Relaxed structures: Fm-3m HfC(100) on I41md TaP(001)

5 cells of HfC(100) on 5 of TaP(001), with [03-1] along [2-10]; the film is strained by +1.3% and +1.3% in the plane and −0.3% along its normal. The learned potential PET-MAD placed the film on the substrate, for up to three pairs of terminations. DFT then relaxed up to 6 Å on each side of the interface, with the rest of the substrate held and the rest of the film rigid, and the same atoms of each slab alone.

The interface (25 C, 25 Hf, 25 P and 25 Ta atoms), relaxed in r2SCAN+rVV10:
100
Lattice="3.3177 6.6354 0 -6.6354 3.3177 0 0 0 38.4" pbc="T T F"
P -1.655 1.647 7.337
P -4.973 4.965 7.337
P -1.655 4.965 7.337
P 1.663 4.965 7.337
P -1.655 8.282 7.337
Ta -3.311 3.304 8.252
Ta 0.007 3.304 8.252
Ta -3.311 6.622 8.252
Ta 0.007 6.622 8.252
Ta -3.311 9.94 8.252
P 0.003 1.648 10.191
P -3.315 4.966 10.191
P 0.003 4.966 10.191
P -3.315 8.284 10.191
P 0.003 8.284 10.191
Ta -4.975 3.307 11.158
Ta -1.658 3.307 11.158
Ta -4.975 6.625 11.158
Ta -1.658 6.625 11.158
Ta 1.66 6.625 11.158
P 0 0 13.033
P -3.318 3.318 13.033
P 0 3.318 13.033
P -3.318 6.635 13.033
P 0 6.635 13.033
Ta -1.659 1.659 13.976
Ta -4.976 4.976 13.976
Ta -1.659 4.976 13.976
Ta 1.659 4.976 13.976
Ta -1.659 8.294 13.976
P -4.974 3.313 15.858
P -1.653 3.312 15.866
P 1.657 3.318 15.869
P -1.668 6.642 15.866
P 1.651 6.641 15.859
Ta 0.008 1.643 16.814
Ta -3.32 1.66 16.807
Ta -3.31 4.974 16.802
Ta -0.013 4.98 16.803
Ta -3.331 8.311 16.815
P -1.712 1.631 18.72
P -4.905 4.894 18.703
P -1.66 4.98 18.734
P 1.582 5.066 18.706
P -1.613 8.328 18.722
Ta 0.112 3.178 19.535
Ta -3.436 6.777 19.529
Ta -0.002 0.005 19.639
Ta -3.231 3.374 19.703
Ta -0.092 6.59 19.707
C 1.656 3.334 21.616
C -0.918 1.345 21.85
C -2.989 3.937 21.887
C -0.338 6.052 21.89
C -2.407 8.65 21.859
Hf -5.308 4.388 21.997
Hf 1.982 5.6 21.999
Hf -3.324 1.678 22.111
Hf -0.708 3.711 22.092
Hf -2.622 6.285 22.095
C -5.314 4.344 24.235
C 1.986 5.65 24.236
Hf -0.983 1.337 24.273
C -3.323 1.678 24.271
Hf 1.653 3.337 24.32
C -0.664 3.669 24.251
Hf -3.012 3.99 24.294
Hf -0.316 6.002 24.294
C -2.663 6.323 24.252
Hf -2.345 8.656 24.273
C -1 1.348 26.567
Hf -3.323 1.678 26.567
C 1.654 3.338 26.567
Hf -0.669 3.668 26.567
C -2.991 4.002 26.567
Hf -5.314 4.332 26.567
Hf 1.985 5.659 26.567
C -0.336 5.992 26.567
Hf -2.66 6.323 26.567
C -2.327 8.646 26.567
Hf -1 1.346 28.838
Hf 1.654 3.337 28.838
Hf -2.99 4.001 28.838
Hf -0.336 5.991 28.838
Hf -2.327 8.645 28.838
C -3.324 1.677 28.888
C -0.67 3.667 28.888
C -5.315 4.331 28.888
C 1.984 5.658 28.888
C -2.661 6.321 28.888
Hf -3.324 1.677 31.084
Hf -0.67 3.668 31.084
Hf -5.314 4.331 31.084
Hf 1.985 5.658 31.084
Hf -2.66 6.322 31.084
C -1.001 1.344 31.159
C 1.653 3.335 31.159
C -2.992 3.998 31.159
C -0.338 5.989 31.159
C -2.328 8.643 31.159

The strained slab of Fm-3m HfC(100) alone (25 C and 25 Hf atoms), relaxed in r2SCAN+rVV10:
50
Lattice="3.3177 6.6354 0 -6.6354 3.3177 0 0 0 22.4" pbc="T T F"
C -1.011 1.357 6.622
C 1.643 3.347 6.622
C -3.002 4.011 6.622
C -0.348 6.001 6.622
C -2.338 8.655 6.622
Hf -3.333 1.688 6.67
Hf -0.679 3.679 6.67
Hf -5.324 4.343 6.67
Hf 1.975 5.67 6.67
Hf -2.67 6.333 6.67
Hf -1.011 1.357 8.904
C -3.333 1.688 8.887
Hf 1.643 3.347 8.904
C -0.679 3.679 8.887
Hf -3.002 4.011 8.904
C -5.324 4.343 8.887
C 1.975 5.67 8.887
Hf -0.347 6.002 8.904
C -2.67 6.333 8.887
Hf -2.338 8.656 8.904
C -1.01 1.358 11.2
Hf -3.334 1.688 11.201
C 1.644 3.348 11.2
Hf -0.679 3.679 11.201
C -3.001 4.012 11.2
Hf -5.324 4.342 11.201
Hf 1.975 5.669 11.201
C -0.347 6.003 11.2
Hf -2.67 6.333 11.201
C -2.337 8.657 11.2
Hf -1.01 1.356 13.472
C -3.335 1.687 13.521
Hf 1.644 3.347 13.472
C -0.68 3.677 13.521
Hf -3.001 4.011 13.472
C -5.325 4.341 13.521
C 1.974 5.668 13.521
Hf -0.347 6.001 13.472
C -2.671 6.332 13.521
Hf -2.337 8.655 13.472
Hf -3.334 1.687 15.718
Hf -0.68 3.678 15.718
Hf -5.325 4.341 15.718
Hf 1.974 5.668 15.718
Hf -2.671 6.332 15.718
C -1.011 1.354 15.792
C 1.643 3.345 15.792
C -3.002 4.008 15.792
C -0.348 5.999 15.792
C -2.338 8.653 15.792
